Relaxed structures: Fm-3m CdO(100) on R-3m BaGeF6(01-12)

6 cells of CdO(100) on 2 of BaGeF6(01-12), with [001] along [01-1-1]; the film is strained by +3.0% and +2.3% in the plane and −2.2% along its normal. The learned potential PET-MAD placed the film on the substrate, for up to three pairs of terminations. DFT then relaxed up to 6 Å on each side of the interface, with the rest of the substrate held and the rest of the film rigid, and the same atoms of each slab alone.

The interface (12 Ba, 60 Cd, 72 F, 12 Ge and 60 O atoms), relaxed in r2SCAN+rVV10:
216
Lattice="4.8121 0 0 0 14.5416 0 0 0 56" pbc="T T F"
F 2.987 7.266 7.375
F 2.987 14.536 7.375
F 0.084 1.364 8.421
F 0.079 5.893 8.422
F 0.084 8.635 8.421
F 0.079 13.164 8.422
Ge 3.819 7.266 8.901
Ge 3.819 14.537 8.901
Ba 1.457 3.631 9.139
Ba 1.457 10.902 9.139
F 2.65 1.253 9.607
F 2.65 6.013 9.615
F 2.65 8.524 9.607
F 2.65 13.284 9.615
F 3.799 3.633 10.45
F 3.799 10.904 10.45
F 4.565 7.268 10.572
F 4.565 14.539 10.572
F 0.846 2.394 11.537
F 0.845 4.873 11.534
F 0.846 9.665 11.537
F 0.845 12.144 11.534
Ba 2.1 0 12.04
Ba 2.1 7.271 12.04
Ge 4.5 3.634 12.135
Ge 4.5 10.905 12.135
F 3.338 2.392 12.689
F 3.338 4.878 12.687
F 3.338 9.662 12.689
F 3.338 12.149 12.687
F 4.441 0 13.554
F 4.441 7.271 13.554
F 0.419 3.635 13.773
F 0.419 10.906 13.773
F 1.523 1.254 14.616
F 1.523 6.017 14.616
F 1.523 8.525 14.616
F 1.523 13.288 14.616
Ge 0.364 0 15.203
Ba 2.77 3.635 15.203
Ge 0.364 7.271 15.203
Ba 2.77 10.906 15.203
F 4.017 1.254 15.79
F 4.017 6.017 15.79
F 4.017 8.525 15.79
F 4.017 13.288 15.79
F 0.309 3.635 16.632
F 0.309 10.906 16.632
F 1.099 0 16.852
F 1.099 7.271 16.852
F 2.204 2.381 17.694
F 2.204 4.889 17.694
F 2.204 9.652 17.694
F 2.204 12.16 17.694
Ba 3.451 0 18.281
Ge 1.045 3.635 18.281
Ba 3.451 7.271 18.281
Ge 1.045 10.906 18.281
F 4.698 2.381 18.869
F 4.698 4.889 18.869
F 4.698 9.652 18.869
F 4.698 12.16 18.869
F 0.99 0 19.711
F 0.99 7.271 19.711
F 1.78 3.635 19.93
F 1.78 10.906 19.93
F 2.873 1.244 20.795
F 2.868 6.026 20.811
F 2.868 8.512 20.815
F 2.872 13.295 20.795
Ba 4.147 3.664 21.339
Ba 4.146 10.877 21.34
Ge 1.707 -0.001 21.361
Ge 1.711 7.269 21.386
F 0.563 1.258 21.924
F 0.555 13.286 21.923
F 0.544 6.05 21.982
F 0.553 8.494 21.987
F 1.634 3.782 22.868
F 1.633 10.763 22.867
F 2.364 0.002 23.048
F 2.457 7.279 23.064
F 3.56 2.339 23.498
F 3.554 12.201 23.503
F 3.616 9.693 23.943
F 3.628 4.834 23.952
Ba 4.603 0 24.402
Ge 2.48 3.492 24.424
Ge 2.479 11.042 24.424
Ba 0.198 7.269 24.6
F 1.378 2.139 24.846
F 1.392 12.406 24.837
F 1.47 4.719 25.286
F 1.477 9.805 25.282
F 3.55 3.104 25.79
F 3.547 11.432 25.788
O 1.028 7.267 27.357
O 3.625 14.537 27.65
Cd 1.123 4.829 27.763
Cd 1.124 9.702 27.763
O 1.155 2.386 27.914
Cd 3.57 2.403 27.9
O 3.531 4.985 27.886
Cd 3.467 7.265 27.866
O 3.531 9.545 27.886
O 1.155 12.144 27.915
Cd 3.57 12.129 27.899
Cd 1.209 14.536 27.892
Cd 1.157 2.443 30.138
O 3.562 2.39 30.14
O 1.14 4.926 30.087
Cd 3.547 4.86 30.118
Cd 1.119 7.265 30.067
O 3.531 7.265 30.132
O 1.14 9.604 30.087
Cd 3.547 9.671 30.118
Cd 1.158 12.087 30.139
O 3.562 12.14 30.14
O 1.175 14.536 30.135
Cd 3.583 14.536 30.095
O 1.156 2.418 32.399
Cd 3.562 2.418 32.399
Cd 1.156 4.841 32.399
O 3.562 4.841 32.399
O 1.156 7.265 32.399
Cd 3.562 7.265 32.399
Cd 1.156 9.688 32.399
O 3.562 9.688 32.399
O 1.156 12.112 32.399
Cd 3.562 12.112 32.399
Cd 1.156 14.536 32.399
O 3.562 14.536 32.399
Cd 1.156 2.418 34.699
O 3.562 2.418 34.699
O 1.156 4.841 34.699
Cd 3.562 4.841 34.699
Cd 1.156 7.265 34.699
O 3.562 7.265 34.699
O 1.156 9.688 34.699
Cd 3.562 9.688 34.699
Cd 1.156 12.112 34.699
O 3.562 12.112 34.699
O 1.156 14.536 34.699
Cd 3.562 14.536 34.699
O 1.156 2.418 37
Cd 3.562 2.418 37
Cd 1.156 4.841 37
O 3.562 4.841 37
O 1.156 7.265 37
Cd 3.562 7.265 37
Cd 1.156 9.688 37
O 3.562 9.688 37
O 1.156 12.112 37
Cd 3.562 12.112 37
Cd 1.156 14.536 37
O 3.562 14.536 37
Cd 1.156 2.418 39.301
O 3.562 2.418 39.301
O 1.156 4.841 39.301
Cd 3.562 4.841 39.301
Cd 1.156 7.265 39.301
O 3.562 7.265 39.301
O 1.156 9.688 39.301
Cd 3.562 9.688 39.301
Cd 1.156 12.112 39.301
O 3.562 12.112 39.301
O 1.156 14.536 39.301
Cd 3.562 14.536 39.301
O 1.156 2.418 41.602
Cd 3.562 2.418 41.602
Cd 1.156 4.841 41.602
O 3.562 4.841 41.602
O 1.156 7.265 41.602
Cd 3.562 7.265 41.602
Cd 1.156 9.688 41.602
O 3.562 9.688 41.602
O 1.156 12.112 41.602
Cd 3.562 12.112 41.602
Cd 1.156 14.536 41.602
O 3.562 14.536 41.602
Cd 1.156 2.418 43.902
O 3.562 2.418 43.902
O 1.156 4.841 43.902
Cd 3.562 4.841 43.902
Cd 1.156 7.265 43.902
O 3.562 7.265 43.902
O 1.156 9.688 43.902
Cd 3.562 9.688 43.902
Cd 1.156 12.112 43.902
O 3.562 12.112 43.902
O 1.156 14.536 43.902
Cd 3.562 14.536 43.902
O 1.155 2.418 46.179
Cd 3.563 2.416 46.187
Cd 1.157 4.84 46.187
O 3.562 4.842 46.179
O 1.155 7.265 46.179
Cd 3.563 7.263 46.187
Cd 1.157 9.687 46.187
O 3.562 9.689 46.179
O 1.155 12.112 46.179
Cd 3.563 12.11 46.187
Cd 1.157 14.534 46.187
O 3.562 14.536 46.179
Cd 1.16 2.418 48.457
O 3.561 2.418 48.476
O 1.155 4.841 48.476
Cd 3.566 4.842 48.457
Cd 1.16 7.265 48.457
O 3.561 7.265 48.476
O 1.155 9.688 48.476
Cd 3.566 9.689 48.457
Cd 1.16 12.113 48.457
O 3.561 12.112 48.476
O 1.155 14.536 48.476
Cd 3.566 14.536 48.457

The strained slab of Fm-3m CdO(100) alone (60 Cd and 60 O atoms), relaxed in r2SCAN+rVV10:
120
Lattice="4.8121 0 0 0 14.5416 0 0 0 34.56" pbc="T T F"
O 1.206 2.417 6.955
Cd 3.616 2.416 6.973
Cd 1.209 4.84 6.972
O 3.61 4.841 6.955
O 1.206 7.264 6.955
Cd 3.616 7.264 6.974
Cd 1.209 9.687 6.973
O 3.611 9.688 6.955
O 1.206 12.11 6.955
Cd 3.616 12.111 6.973
Cd 1.21 14.534 6.973
O 3.612 14.535 6.956
Cd 1.207 2.414 9.243
Cd 3.613 4.838 9.243
Cd 1.207 7.262 9.243
Cd 3.613 9.685 9.243
Cd 1.207 12.109 9.243
Cd 3.612 14.532 9.243
O 3.611 2.417 9.252
O 1.206 4.841 9.251
O 3.611 7.264 9.251
O 1.205 9.688 9.25
O 3.611 12.111 9.251
O 1.205 14.535 9.252
O 1.206 2.416 11.528
Cd 3.613 2.416 11.528
Cd 1.206 4.84 11.528
O 3.613 4.84 11.528
O 1.206 7.264 11.528
Cd 3.613 7.264 11.528
Cd 1.206 9.687 11.528
O 3.613 9.687 11.528
O 1.206 12.111 11.528
Cd 3.613 12.111 11.528
Cd 1.206 14.534 11.528
O 3.613 14.534 11.528
Cd 1.206 2.416 13.829
O 3.613 2.416 13.829
O 1.206 4.84 13.829
Cd 3.613 4.84 13.829
Cd 1.206 7.264 13.829
O 3.613 7.264 13.829
O 1.206 9.687 13.829
Cd 3.613 9.687 13.829
Cd 1.206 12.111 13.829
O 3.613 12.111 13.829
O 1.206 14.534 13.829
Cd 3.613 14.534 13.829
O 1.206 2.416 16.13
Cd 3.613 2.416 16.13
Cd 1.206 4.84 16.13
O 3.613 4.84 16.13
O 1.206 7.264 16.13
Cd 3.613 7.264 16.13
Cd 1.206 9.687 16.13
O 3.613 9.687 16.13
O 1.206 12.111 16.13
Cd 3.613 12.111 16.13
Cd 1.206 14.534 16.13
O 3.613 14.534 16.13
Cd 1.206 2.416 18.43
O 3.613 2.416 18.43
O 1.206 4.84 18.43
Cd 3.613 4.84 18.43
Cd 1.206 7.264 18.43
O 3.613 7.264 18.43
O 1.206 9.687 18.43
Cd 3.613 9.687 18.43
Cd 1.206 12.111 18.43
O 3.613 12.111 18.43
O 1.206 14.534 18.43
Cd 3.613 14.534 18.43
O 1.206 2.416 20.731
Cd 3.613 2.416 20.731
Cd 1.206 4.84 20.731
O 3.613 4.84 20.731
O 1.206 7.264 20.731
Cd 3.613 7.264 20.731
Cd 1.206 9.687 20.731
O 3.613 9.687 20.731
O 1.206 12.111 20.731
Cd 3.613 12.111 20.731
Cd 1.206 14.534 20.731
O 3.613 14.534 20.731
Cd 1.206 2.416 23.032
O 3.613 2.416 23.032
O 1.206 4.84 23.032
Cd 3.613 4.84 23.032
Cd 1.206 7.264 23.032
O 3.613 7.264 23.032
O 1.206 9.687 23.032
Cd 3.613 9.687 23.032
Cd 1.206 12.111 23.032
O 3.613 12.111 23.032
O 1.206 14.534 23.032
Cd 3.613 14.534 23.032
O 1.206 2.417 25.309
Cd 3.613 2.415 25.317
Cd 1.207 4.838 25.317
O 3.612 4.84 25.309
O 1.206 7.264 25.309
Cd 3.613 7.262 25.317
Cd 1.207 9.685 25.317
O 3.612 9.688 25.309
O 1.206 12.111 25.309
Cd 3.613 12.109 25.317
Cd 1.207 14.533 25.317
O 3.612 14.535 25.309
Cd 1.21 2.417 27.587
O 3.611 2.416 27.605
O 1.205 4.84 27.605
Cd 3.616 4.84 27.587
Cd 1.21 7.264 27.587
O 3.611 7.263 27.605
O 1.205 9.687 27.605
Cd 3.616 9.688 27.587
Cd 1.21 12.111 27.587
O 3.611 12.111 27.605
O 1.205 14.534 27.605
Cd 3.616 14.535 27.587
